Relaxed crystal structures

CeCoGa (P-62m), relaxed in PBE:
{"group": "P-62m", "cell": {"a": 6.838, "c": 3.975}, "sites": [["Ce", "3f", 0.5813, 0, 0], ["Ga", "3g", 0.2349, 0, 0.5], ["Co", "1a", 0, 0, 0], ["Co", "2d", "1/3", "2/3", 0.5]]}

CeCoZn (P-62m), relaxed in PBE:
{"group": "P-62m", "cell": {"a": 6.962, "c": 3.834}, "sites": [["Ce", "3f", 0.5821, 0, 0], ["Zn", "3g", 0.2341, 0, 0.5], ["Co", "1a", 0, 0, 0], ["Co", "2d", "1/3", "2/3", 0.5]]}
